Relaxed structures from a DFT study of F on O's site next to Mg on In's site in In2O3 (Ia-3)

They can include metastable forms and reference structures, such as a clean host or a free molecule. Learned potentials proposed many of the starting structures, and made any amorphous part.

A periodic cell (FIn63MgO95, charge +1, net moment 1 μB), relaxed in HSE06:
160
Lattice="-10.1395 0 10.1395 -10.1395 0 -10.1395 0 -10.1395 -10.1395" pbc="T T T"
In -10.483 -10.135 -17.739
O -8.942 -9.023 -16.766
O -11.704 -8.937 -16.322
In -10.139 -7.604 -15.546
In -7.604 -9.804 -15.21
O -13.637 -8.947 -14.083
O -9.039 -8.576 -14.001
O -11.26 -6.647 -13.98
O -6.26 -9.021 -13.662
In -4.73 -10.131 -12.678
In -12.689 -7.616 -12.659
In -7.587 -7.607 -12.696
In -10.49 -5.058 -12.687
O -8.947 -6.166 -11.735
O -11.336 -9.022 -11.574
O -8.567 -8.939 -11.261
O -14.112 -8.598 -11.347
O -3.953 -8.569 -11.344
O -6.19 -6.636 -11.344
O -11.238 -3.493 -11.348
O -11.741 -6.28 -11.196
In -10.095 -7.566 -10.545
In -12.643 -4.645 -10.162
In -12.762 -9.841 -10.134
In -2.532 -9.79 -10.141
In -7.601 -5.409 -10.14
In -15.238 -7.677 -9.807
In -5.066 -7.602 -9.804
In -10.131 -2.525 -9.785
O -13.471 -6.392 -9.138
O -16.784 -8.957 -9.015
O -6.633 -8.95 -9.03
O -9.046 -6.668 -8.97
O -3.502 -6.259 -9.02
O -8.589 -3.896 -9.017
O -11.718 -1.196 -9.016
O -1.104 -8.566 -8.942
F -11.265 -8.442 -8.863
O -14.113 -3.605 -8.926
O -13.973 -9.005 -8.573
O -3.872 -9.018 -8.578
O -16.3 -6.198 -8.587
O -6.269 -6.187 -8.583
O -11.343 -3.934 -8.573
O -8.948 -1.117 -8.567
In -5.409 -10.132 -7.606
In -17.734 -7.608 -7.592
In -7.602 -7.607 -7.612
In -2.532 -7.601 -7.604
In -9.826 -5.092 -7.599
In -4.73 -5.074 -7.603
In -12.676 -2.532 -7.586
In -7.609 -2.543 -7.6
Mg -12.705 -7.654 -7.488
In -14.91 -5.036 -7.51
O -8.947 -9.034 -6.654
O -11.356 -6.226 -6.668
O -1.187 -6.177 -6.624
O -6.268 -3.96 -6.639
O -16.431 -3.938 -6.609
O -14.017 -1.114 -6.637
O -14.088 -6.631 -6.356
O -16.315 -8.577 -6.275
O -6.187 -8.57 -6.268
O -3.952 -6.64 -6.259
O -9.035 -3.512 -6.265
O -11.256 -1.56 -6.252
O -11.714 -8.978 -6.242
O -18.705 -6.263 -6.186
O -8.574 -6.274 -6.205
O -13.652 -3.856 -6.161
O -3.511 -3.883 -6.182
O -6.633 -1.195 -6.19
In -10.171 -7.613 -5.449
In -15.223 -2.51 -5.394
In -5.076 -2.538 -5.414
In -7.609 -9.788 -5.069
In -12.646 -5.43 -5.113
In -2.544 -5.418 -5.064
In -17.76 -4.722 -5.054
In -7.613 -4.734 -5.077
In -12.668 -0.338 -5.067
In -15.194 -7.594 -4.765
In -5.072 -7.605 -4.726
In -10.136 -2.534 -4.721
O -13.644 -8.932 -3.97
O -16.768 -6.263 -3.971
O -6.637 -6.265 -3.955
O -11.701 -3.877 -3.965
O -9.034 -8.57 -3.895
O -11.251 -6.64 -3.883
O -1.577 -3.882 -3.946
O -16.331 -3.497 -3.868
O -6.184 -3.509 -3.876
O -14.09 -1.563 -3.876
O -3.962 -1.553 -3.879
O -8.578 -1.193 -3.947
O -14.011 -6.182 -3.552
O -6.267 -9.023 -3.51
O -3.875 -6.191 -3.489
O -19.09 -3.95 -3.5
O -8.941 -3.955 -3.501
O -11.34 -1.097 -3.481
In -15.547 -5.075 -2.551
In -14.884 -0.019 -2.555
In -9.799 -10.131 -2.541
In -12.672 -7.598 -2.546
In -7.616 -7.602 -2.546
In -10.482 -5.072 -2.542
In -5.415 -5.073 -2.536
In -12.677 -2.553 -2.545
In -17.749 -2.53 -2.531
In -7.601 -2.536 -2.541
In -2.544 -2.515 -2.548
In -9.801 -0.002 -2.517
O -11.335 -9.02 -1.565
O -8.944 -6.183 -1.562
O -14.017 -3.971 -1.572
O -3.87 -3.942 -1.566
O -16.41 -1.116 -1.566
O -6.263 -1.115 -1.566
O -6.184 -6.648 -1.189
O -11.255 -3.495 -1.192
O -19.17 -1.563 -1.193
O -9.016 -1.56 -1.185
O -8.57 -8.945 -1.12
O -11.702 -6.261 -1.118
O -16.781 -3.88 -1.12
O -6.628 -3.88 -1.118
O -13.661 -1.227 -1.121
O -3.508 -1.2 -1.102
In -10.131 -7.602 -0.343
In -15.225 -2.554 -0.345
In -5.075 -2.543 -0.341
In -7.59 -5.415 -0.005
In -12.673 -4.726 -0.004
In -17.752 -0.351 0
In -7.593 -0.345 -0.001
In -10.133 -2.53 0.341
O -8.561 -3.879 1.118
O -11.68 -1.104 1.147
O -8.981 -6.634 1.198
O -14.088 -3.501 1.191
O -16.328 -1.569 1.192
O -6.172 -1.578 1.2
O -11.326 -3.926 1.562
O -8.947 -1.117 1.572
In -9.79 -5.063 2.537
In -12.686 -2.544 2.537
In -7.61 -2.528 2.54
In -15.53 -0.003 2.529
In -10.466 -0.083 2.641
O -14.013 -1.126 3.498
O -9.03 -3.5 3.88
O -11.273 -1.62 3.897
O -6.639 -1.185 3.953
In -12.684 -0.331 5.062
In -10.141 -2.542 5.432
O -8.578 -1.192 6.184
O -11.339 -1.109 6.631

A periodic cell (FIn63MgO95), relaxed in HSE06:
160
Lattice="-10.1395 0 10.1395 -10.1395 0 -10.1395 0 -10.1395 -10.1395" pbc="T T T"
O -8.946 -9.024 -16.774
O -11.706 -8.94 -16.325
In -10.139 -7.604 -15.553
In -7.603 -9.802 -15.215
O -13.636 -8.948 -14.084
O -9.036 -8.578 -14.004
O -11.261 -6.652 -14.006
O -6.259 -9.025 -13.656
In -4.723 -10.138 -12.677
In -12.683 -7.61 -12.66
In -7.584 -7.605 -12.695
In -10.491 -5.059 -12.683
O -8.923 -6.162 -11.739
O -11.332 -9.03 -11.58
O -8.566 -8.937 -11.262
O -14.108 -8.581 -11.343
O -3.954 -8.572 -11.333
O -6.185 -6.636 -11.336
O -11.694 -6.271 -11.258
O -11.261 -3.513 -11.331
In -10.096 -7.557 -10.557
In -12.766 -9.821 -10.131
In -2.534 -9.794 -10.14
In -7.6 -5.409 -10.14
In -12.684 -4.744 -10.117
In -15.169 -7.581 -9.765
In -5.068 -7.604 -9.798
In -10.141 -2.539 -9.796
O -16.756 -8.941 -9.029
O -6.638 -8.944 -9.027
O -9.045 -6.666 -8.972
O -13.614 -6.276 -9.001
O -3.505 -6.256 -9.021
O -8.581 -3.894 -9.017
O -11.704 -1.188 -9.022
O -1.115 -8.569 -8.945
F -11.255 -8.434 -8.875
O -14.097 -3.497 -8.939
O -13.958 -9.004 -8.562
O -3.878 -9.019 -8.574
O -16.405 -6.181 -8.566
O -6.269 -6.185 -8.578
O -11.334 -3.942 -8.574
O -8.944 -1.118 -8.575
In -15.525 -10.122 -7.617
In -5.414 -10.138 -7.603
In -17.738 -7.605 -7.607
In -7.607 -7.605 -7.61
In -2.534 -7.603 -7.606
In -14.833 -5.1 -7.595
In -9.829 -5.089 -7.597
In -4.73 -5.072 -7.602
In -12.676 -2.532 -7.605
In -7.608 -2.538 -7.604
In -10.482 0.001 -7.605
Mg -12.745 -7.574 -7.532
O -8.947 -9.032 -6.652
O -11.351 -6.218 -6.659
O -1.196 -6.175 -6.636
O -16.391 -3.961 -6.64
O -6.267 -3.958 -6.638
O -14.014 -1.108 -6.635
O -11.72 -8.97 -6.25
O -16.327 -8.581 -6.269
O -6.189 -8.572 -6.266
O -14.088 -6.648 -6.262
O -3.957 -6.641 -6.263
O -9.03 -3.509 -6.263
O -11.254 -1.559 -6.256
O -18.716 -6.265 -6.183
O -8.574 -6.272 -6.204
O -13.631 -3.869 -6.182
O -3.511 -3.883 -6.183
O -6.632 -1.195 -6.192
In -10.183 -7.615 -5.45
In -15.204 -2.543 -5.421
In -5.077 -2.534 -5.413
In -7.607 -9.792 -5.071
In -12.663 -5.439 -5.102
In -2.542 -5.42 -5.067
In -17.735 -4.726 -5.078
In -7.613 -4.733 -5.076
In -12.673 -0.341 -5.072
In -15.193 -7.599 -4.747
In -5.073 -7.605 -4.724
In -10.14 -2.536 -4.724
O -13.638 -8.943 -3.95
O -16.768 -6.264 -3.964
O -6.639 -6.265 -3.956
O -11.705 -3.88 -3.959
O -1.573 -3.884 -3.951
O -9.032 -8.57 -3.895
O -11.252 -6.643 -3.875
O -16.324 -3.502 -3.876
O -6.188 -3.509 -3.877
O -14.094 -1.568 -3.88
O -3.955 -1.564 -3.879
O -8.577 -1.194 -3.949
O -6.266 -9.023 -3.509
O -14.008 -6.183 -3.498
O -3.878 -6.191 -3.498
O -19.084 -3.955 -3.508
O -8.945 -3.954 -3.5
O -11.34 -1.098 -3.486
In -9.798 -10.134 -2.541
In -12.675 -7.597 -2.534
In -7.608 -7.602 -2.537
In -15.548 -5.073 -2.544
In -10.485 -5.072 -2.54
In -5.417 -5.073 -2.529
In -17.747 -2.533 -2.538
In -12.68 -2.548 -2.547
In -7.601 -2.536 -2.536
In -2.54 -2.535 -2.531
In -14.879 -0.009 -2.548
In -9.801 -0.001 -2.52
O -11.333 -9.019 -1.565
O -8.944 -6.184 -1.565
O -14.018 -3.958 -1.564
O -3.875 -3.961 -1.563
O -16.409 -1.116 -1.571
O -6.263 -1.113 -1.567
O -6.177 -6.64 -1.188
O -11.256 -3.489 -1.19
O -19.166 -1.566 -1.195
O -9.02 -1.556 -1.186
O -8.573 -8.945 -1.119
O -11.702 -6.255 -1.111
O -16.778 -3.877 -1.12
O -6.638 -3.872 -1.113
O -13.659 -1.217 -1.121
O -3.504 -1.193 -1.115
In -10.138 -7.602 -0.344
In -15.224 -2.545 -0.346
In -5.066 -2.539 -0.341
In -7.596 -5.418 0.004
In -12.674 -4.72 -0.002
In -17.741 -0.338 0.002
In -7.599 -0.343 0.002
In -10.137 -2.521 0.346
O -8.575 -3.874 1.113
O -11.687 -1.099 1.145
O -9.026 -6.634 1.198
O -14.092 -3.497 1.194
O -16.323 -1.565 1.192
O -6.188 -1.562 1.192
O -11.334 -3.919 1.566
O -8.952 -1.116 1.578
In -9.795 -5.063 2.535
In -12.69 -2.536 2.539
In -7.591 -2.546 2.533
In -10.475 -0.071 2.637
O -14.016 -1.123 3.501
O -9.018 -3.502 3.875
O -11.271 -1.618 3.898
O -6.636 -1.194 3.954
In -12.679 -0.327 5.063
In -10.137 -2.549 5.43
O -8.576 -1.193 6.181
O -11.336 -1.117 6.635

A periodic cell (FIn63MgO95, charge +1, net moment 1 μB), relaxed in DD-r2SCAN (23.2% exact exchange):
160
Lattice="-10.079 0 10.079 -10.079 0 -10.079 0 -10.079 -10.079" pbc="T T T"
In -10.421 -10.076 -17.633
O -8.888 -8.972 -16.667
O -11.636 -8.883 -16.222
In -10.079 -7.559 -15.454
In -7.559 -9.746 -15.119
O -13.555 -8.892 -14.001
O -8.987 -8.524 -13.915
O -11.19 -6.609 -13.899
O -6.225 -8.971 -13.58
In -4.702 -10.071 -12.602
In -12.61 -7.569 -12.585
In -7.541 -7.562 -12.619
In -10.427 -5.03 -12.611
O -8.889 -6.128 -11.664
O -11.27 -8.971 -11.507
O -14.028 -8.544 -11.279
O -3.932 -8.519 -11.279
O -6.149 -6.597 -11.278
O -11.166 -3.469 -11.284
O -8.516 -8.884 -11.19
O -11.666 -6.241 -11.132
In -10.037 -7.522 -10.481
In -12.683 -9.78 -10.072
In -2.517 -9.733 -10.081
In -7.556 -5.377 -10.081
In -12.563 -4.616 -10.107
In -15.153 -7.636 -9.75
In -5.036 -7.557 -9.746
In -10.071 -2.509 -9.728
O -13.383 -6.364 -9.09
O -16.688 -8.904 -8.962
O -6.593 -8.894 -8.979
O -3.482 -6.224 -8.97
O -8.538 -3.871 -8.967
O -11.651 -1.193 -8.965
O -1.095 -8.516 -8.887
O -8.998 -6.631 -8.912
O -14.032 -3.593 -8.872
F -11.201 -8.399 -8.813
O -13.89 -8.952 -8.52
O -3.847 -8.967 -8.527
O -16.203 -6.16 -8.537
O -6.235 -6.147 -8.532
O -11.278 -3.915 -8.522
O -8.894 -1.109 -8.516
In -5.377 -10.071 -7.561
In -7.557 -7.561 -7.566
In -2.517 -7.556 -7.56
In -9.768 -5.062 -7.554
In -4.703 -5.044 -7.558
In -7.564 -2.528 -7.556
In -17.629 -7.562 -7.547
In -14.827 -5.006 -7.459
In -12.603 -2.52 -7.542
Mg -12.632 -7.613 -7.438
O -8.892 -8.981 -6.617
O -11.292 -6.188 -6.632
O -1.182 -6.138 -6.587
O -16.341 -3.915 -6.568
O -6.234 -3.94 -6.599
O -13.933 -1.106 -6.598
O -14.009 -6.593 -6.32
O -11.643 -8.923 -6.204
O -16.217 -8.526 -6.239
O -6.147 -8.518 -6.232
O -3.931 -6.601 -6.225
O -8.524 -6.239 -6.164
O -8.985 -3.491 -6.231
O -11.188 -1.552 -6.218
O -18.594 -6.228 -6.147
O -3.49 -3.858 -6.143
O -13.574 -3.831 -6.12
O -6.595 -1.19 -6.15
In -10.11 -7.568 -5.416
In -15.135 -2.494 -5.361
In -5.046 -2.523 -5.381
In -12.572 -5.398 -5.083
In -7.564 -9.729 -5.039
In -2.528 -5.385 -5.036
In -17.657 -4.694 -5.022
In -7.568 -4.707 -5.047
In -12.594 -0.336 -5.038
In -5.041 -7.56 -4.698
In -15.103 -7.55 -4.737
In -10.076 -2.519 -4.695
O -16.668 -6.228 -3.951
O -13.561 -8.877 -3.949
O -8.984 -8.518 -3.871
O -11.181 -6.601 -3.859
O -6.597 -6.229 -3.935
O -11.632 -3.853 -3.946
O -1.568 -3.857 -3.926
O -6.144 -3.488 -3.851
O -14.009 -1.553 -3.85
O -3.942 -1.545 -3.854
O -8.527 -1.188 -3.927
O -16.232 -3.476 -3.842
O -6.232 -8.972 -3.488
O -3.849 -6.152 -3.469
O -13.925 -6.142 -3.53
O -18.975 -3.929 -3.478
O -8.886 -3.934 -3.48
O -11.275 -1.088 -3.461
In -9.742 -10.07 -2.526
In -12.597 -7.553 -2.531
In -7.572 -7.555 -2.532
In -15.453 -5.045 -2.536
In -10.419 -5.042 -2.528
In -5.382 -5.042 -2.522
In -17.644 -2.515 -2.516
In -12.602 -2.538 -2.531
In -7.555 -2.521 -2.526
In -2.528 -2.5 -2.534
In -14.795 -0.017 -2.538
In -9.743 -0.002 -2.503
O -11.269 -8.969 -1.557
O -8.888 -6.142 -1.554
O -13.931 -3.949 -1.563
O -3.844 -3.923 -1.558
O -16.314 -1.106 -1.556
O -6.227 -1.107 -1.557
O -6.144 -6.61 -1.185
O -11.186 -3.474 -1.189
O -19.059 -1.553 -1.189
O -8.965 -1.552 -1.181
O -8.518 -8.888 -1.111
O -11.633 -6.226 -1.109
O -16.681 -3.854 -1.111
O -6.589 -3.855 -1.109
O -13.578 -1.22 -1.111
O -3.487 -1.197 -1.092
In -10.07 -7.556 -0.341
In -15.134 -2.538 -0.343
In -5.044 -2.53 -0.337
In -7.544 -5.382 -0.004
In -12.597 -4.699 -0.005
In -17.648 -0.349 -0.001
In -7.547 -0.343 -0.002
In -10.074 -2.514 0.336
O -8.509 -3.853 1.108
O -11.61 -1.101 1.136
O -8.931 -6.594 1.192
O -14.007 -3.48 1.185
O -16.228 -1.561 1.187
O -6.132 -1.571 1.195
O -11.26 -3.906 1.551
O -8.892 -1.105 1.56
In -9.734 -5.033 2.521
In -12.61 -2.529 2.521
In -7.568 -2.511 2.526
In -15.439 -0.003 2.516
In -10.404 -0.078 2.619
O -13.928 -1.117 3.476
O -8.982 -3.478 3.854
O -11.204 -1.609 3.871
O -6.602 -1.178 3.931
In -12.609 -0.33 5.03
In -10.082 -2.527 5.399
O -8.526 -1.187 6.144
O -11.274 -1.099 6.591

A periodic cell (FIn63MgO95), relaxed in DD-r2SCAN (23.2% exact exchange):
160
Lattice="-10.079 0 10.079 -10.079 0 -10.079 0 -10.079 -10.079" pbc="T T T"
In -10.419 -10.078 -17.638
O -8.891 -8.972 -16.673
O -11.637 -8.884 -16.224
In -10.078 -7.558 -15.459
In -7.558 -9.744 -15.123
O -13.554 -8.892 -14.002
O -8.985 -8.526 -13.917
O -11.19 -6.612 -13.918
O -6.224 -8.975 -13.572
In -4.695 -10.078 -12.601
In -12.606 -7.565 -12.583
In -7.539 -7.56 -12.617
In -10.427 -5.029 -12.606
O -8.869 -6.124 -11.666
O -11.266 -8.979 -11.511
O -14.026 -8.53 -11.276
O -3.933 -8.521 -11.267
O -6.145 -6.597 -11.269
O -11.19 -3.492 -11.265
O -8.515 -8.882 -11.189
O -11.624 -6.237 -11.186
In -10.038 -7.514 -10.488
In -12.688 -9.762 -10.068
In -2.518 -9.736 -10.079
In -7.555 -5.377 -10.078
In -12.607 -4.716 -10.056
In -5.038 -7.558 -9.74
In -15.077 -7.536 -9.706
In -10.08 -2.523 -9.738
O -16.655 -8.885 -8.977
O -6.598 -8.887 -8.974
O -3.483 -6.221 -8.969
O -8.529 -3.869 -8.965
O -11.634 -1.183 -8.97
O -1.105 -8.517 -8.888
O -8.996 -6.628 -8.912
O -13.53 -6.242 -8.948
O -14.015 -3.477 -8.883
F -11.184 -8.397 -8.822
O -13.872 -8.952 -8.507
O -3.852 -8.968 -8.521
O -16.308 -6.14 -8.514
O -6.234 -6.145 -8.525
O -11.268 -3.92 -8.522
O -8.888 -1.108 -8.523
In -15.432 -10.061 -7.569
In -5.38 -10.077 -7.557
In -17.632 -7.559 -7.56
In -7.56 -7.559 -7.562
In -2.519 -7.557 -7.559
In -9.771 -5.058 -7.551
In -4.702 -5.041 -7.555
In -12.6 -2.517 -7.558
In -7.562 -2.522 -7.558
Mg -12.67 -7.529 -7.485
In -14.744 -5.069 -7.549
O -8.892 -8.98 -6.613
O -11.286 -6.18 -6.621
O -1.191 -6.135 -6.595
O -16.295 -3.94 -6.6
O -6.232 -3.937 -6.598
O -13.928 -1.099 -6.595
O -11.651 -8.913 -6.212
O -16.227 -8.529 -6.232
O -6.148 -8.52 -6.229
O -14.008 -6.608 -6.225
O -3.936 -6.602 -6.226
O -8.523 -6.237 -6.161
O -8.979 -3.487 -6.227
O -11.184 -1.55 -6.221
O -6.593 -1.189 -6.151
O -18.604 -6.229 -6.143
O -3.49 -3.857 -6.143
O -13.549 -3.843 -6.141
In -10.122 -7.569 -5.417
In -15.113 -2.527 -5.388
In -5.046 -2.519 -5.379
In -12.588 -5.406 -5.071
In -7.562 -9.734 -5.041
In -2.526 -5.387 -5.035
In -17.629 -4.698 -5.047
In -7.567 -4.705 -5.044
In -12.598 -0.339 -5.041
In -15.103 -7.554 -4.717
In -5.042 -7.56 -4.695
In -10.08 -2.521 -4.696
O -13.556 -8.888 -3.929
O -8.981 -8.518 -3.869
O -16.669 -6.229 -3.942
O -6.599 -6.229 -3.934
O -11.635 -3.855 -3.938
O -1.563 -3.859 -3.93
O -16.224 -3.48 -3.85
O -6.148 -3.487 -3.851
O -14.013 -1.558 -3.854
O -3.933 -1.556 -3.853
O -8.527 -1.188 -3.927
O -11.182 -6.603 -3.85
O -6.231 -8.972 -3.487
O -3.852 -6.152 -3.476
O -13.922 -6.143 -3.476
O -18.968 -3.935 -3.486
O -8.889 -3.932 -3.479
O -11.275 -1.089 -3.464
In -9.74 -10.073 -2.525
In -12.598 -7.552 -2.519
In -7.563 -7.557 -2.521
In -15.455 -5.042 -2.528
In -10.421 -5.042 -2.525
In -5.383 -5.042 -2.513
In -17.641 -2.518 -2.522
In -12.605 -2.533 -2.531
In -7.556 -2.52 -2.52
In -2.524 -2.52 -2.516
In -14.79 -0.009 -2.531
In -9.743 -0.001 -2.504
O -11.267 -8.968 -1.555
O -8.888 -6.144 -1.555
O -13.932 -3.938 -1.553
O -3.848 -3.94 -1.553
O -16.313 -1.107 -1.56
O -6.227 -1.103 -1.557
O -6.137 -6.601 -1.182
O -11.186 -3.469 -1.185
O -19.054 -1.557 -1.189
O -8.969 -1.548 -1.181
O -8.521 -8.889 -1.109
O -11.632 -6.221 -1.101
O -16.679 -3.852 -1.11
O -6.598 -3.847 -1.103
O -13.576 -1.211 -1.11
O -3.482 -1.188 -1.105
In -10.077 -7.556 -0.341
In -15.133 -2.53 -0.342
In -5.036 -2.524 -0.338
In -7.551 -5.385 0.004
In -12.598 -4.693 -0.001
In -17.634 -0.335 0.003
In -7.553 -0.34 0.003
In -10.077 -2.506 0.343
O -8.524 -3.848 1.103
O -11.617 -1.098 1.135
O -8.975 -6.594 1.193
O -14.011 -3.477 1.189
O -16.222 -1.555 1.189
O -6.148 -1.553 1.188
O -11.268 -3.899 1.557
O -8.896 -1.104 1.568
In -9.737 -5.032 2.52
In -12.613 -2.52 2.524
In -7.545 -2.53 2.518
In -10.413 -0.065 2.616
O -13.931 -1.114 3.481
O -8.967 -3.48 3.85
O -11.201 -1.607 3.872
O -6.597 -1.189 3.933
In -12.603 -0.325 5.032
In -10.077 -2.533 5.396
O -8.524 -1.188 6.142
O -11.27 -1.107 6.596

A periodic cell (FIn63MgO95), relaxed in r2SCAN:
160
Lattice="-10.1569 0 10.1569 -10.1569 0 -10.1569 0 -10.1569 -10.1569" pbc="T T T"
O -8.96 -9.039 -16.804
O -11.728 -8.954 -16.351
In -10.156 -7.617 -15.58
In -7.616 -9.818 -15.24
O -13.658 -8.963 -14.108
O -9.052 -8.591 -14.027
O -11.279 -6.665 -14.027
O -6.269 -9.041 -13.677
In -4.73 -10.155 -12.699
In -12.703 -7.624 -12.68
In -7.598 -7.618 -12.715
In -10.509 -5.069 -12.703
O -8.938 -6.172 -11.758
O -11.353 -9.049 -11.6
O -14.134 -8.594 -11.36
O -3.961 -8.585 -11.352
O -6.195 -6.649 -11.355
O -8.579 -8.952 -11.278
O -11.715 -6.284 -11.274
O -11.279 -3.518 -11.35
In -10.116 -7.573 -10.569
In -2.538 -9.81 -10.157
In -7.614 -5.419 -10.156
In -12.788 -9.836 -10.144
In -12.706 -4.753 -10.133
In -15.193 -7.592 -9.78
In -5.077 -7.616 -9.814
In -10.158 -2.543 -9.812
O -16.785 -8.955 -9.046
O -6.65 -8.958 -9.042
O -1.116 -8.582 -8.959
O -9.064 -6.68 -8.982
O -13.628 -6.292 -9.011
O -3.509 -6.268 -9.037
O -8.595 -3.9 -9.032
O -14.123 -3.503 -8.952
O -11.726 -1.191 -9.038
F -11.279 -8.452 -8.889
O -13.979 -9.015 -8.567
O -3.883 -9.036 -8.586
O -16.432 -6.189 -8.578
O -6.281 -6.194 -8.59
O -11.354 -3.95 -8.586
O -8.959 -1.118 -8.588
In -5.423 -10.155 -7.615
In -15.552 -10.139 -7.629
In -17.768 -7.618 -7.619
In -7.619 -7.617 -7.621
In -2.538 -7.615 -7.618
In -14.857 -5.11 -7.606
In -9.847 -5.097 -7.609
In -4.737 -5.08 -7.614
In -12.698 -2.536 -7.617
In -7.621 -2.542 -7.616
In -10.5 0.001 -7.618
Mg -12.765 -7.589 -7.546
O -8.962 -9.047 -6.665
O -11.375 -6.233 -6.678
O -16.419 -3.97 -6.652
O -6.279 -3.966 -6.65
O -1.199 -6.184 -6.648
O -14.038 -1.109 -6.648
O -11.747 -8.979 -6.266
O -16.354 -8.593 -6.28
O -6.198 -8.585 -6.276
O -14.109 -6.666 -6.275
O -3.965 -6.654 -6.273
O -9.047 -3.513 -6.274
O -11.272 -1.564 -6.268
O -18.746 -6.276 -6.192
O -8.588 -6.284 -6.21
O -13.653 -3.876 -6.19
O -3.515 -3.888 -6.191
O -6.645 -1.197 -6.201
In -10.2 -7.628 -5.46
In -15.23 -2.547 -5.43
In -5.085 -2.538 -5.421
In -7.621 -9.809 -5.079
In -12.684 -5.45 -5.111
In -2.546 -5.429 -5.074
In -17.766 -4.734 -5.086
In -7.626 -4.741 -5.084
In -12.695 -0.342 -5.08
In -15.219 -7.611 -4.754
In -5.081 -7.618 -4.73
In -10.158 -2.54 -4.731
O -13.659 -8.957 -3.958
O -16.799 -6.275 -3.972
O -6.651 -6.276 -3.963
O -11.726 -3.887 -3.967
O -1.577 -3.89 -3.959
O -8.591 -1.196 -3.956
O -9.049 -8.583 -3.9
O -11.27 -6.656 -3.881
O -16.351 -3.506 -3.881
O -6.196 -3.513 -3.882
O -14.119 -1.572 -3.885
O -3.961 -1.568 -3.884
O -6.278 -9.04 -3.512
O -14.031 -6.191 -3.504
O -3.883 -6.202 -3.501
O -19.116 -3.964 -3.512
O -8.959 -3.961 -3.504
O -11.36 -1.1 -3.491
In -12.702 -2.553 -2.55
In -14.904 -0.01 -2.551
In -9.815 -10.151 -2.544
In -12.696 -7.61 -2.538
In -7.621 -7.615 -2.54
In -15.575 -5.081 -2.547
In -10.502 -5.081 -2.544
In -5.426 -5.082 -2.533
In -17.778 -2.538 -2.541
In -7.614 -2.54 -2.54
In -2.543 -2.54 -2.535
In -9.818 -0.001 -2.523
O -11.353 -9.036 -1.569
O -8.958 -6.193 -1.568
O -14.041 -3.967 -1.567
O -3.88 -3.969 -1.566
O -16.439 -1.117 -1.573
O -6.274 -1.113 -1.57
O -6.186 -6.653 -1.189
O -11.274 -3.495 -1.193
O -19.2 -1.57 -1.197
O -9.036 -1.561 -1.189
O -8.586 -8.959 -1.119
O -11.724 -6.267 -1.111
O -16.809 -3.884 -1.121
O -6.65 -3.878 -1.113
O -13.68 -1.219 -1.12
O -3.508 -1.196 -1.115
In -10.155 -7.614 -0.344
In -15.25 -2.55 -0.346
In -5.074 -2.543 -0.341
In -7.609 -5.427 0.004
In -12.695 -4.728 -0.001
In -17.771 -0.338 0.003
In -7.611 -0.344 0.003
In -10.155 -2.525 0.346
O -8.589 -3.879 1.113
O -11.708 -1.104 1.145
O -9.042 -6.646 1.201
O -14.117 -3.502 1.197
O -16.349 -1.569 1.196
O -6.197 -1.566 1.196
O -11.354 -3.927 1.57
O -8.966 -1.114 1.582
In -9.812 -5.071 2.54
In -7.604 -2.55 2.538
In -12.711 -2.539 2.543
In -10.495 -0.065 2.637
O -14.04 -1.124 3.507
O -9.035 -3.505 3.881
O -11.289 -1.62 3.903
O -6.649 -1.197 3.962
In -12.7 -0.327 5.071
In -10.155 -2.552 5.439
O -8.589 -1.196 6.192
O -11.356 -1.117 6.648
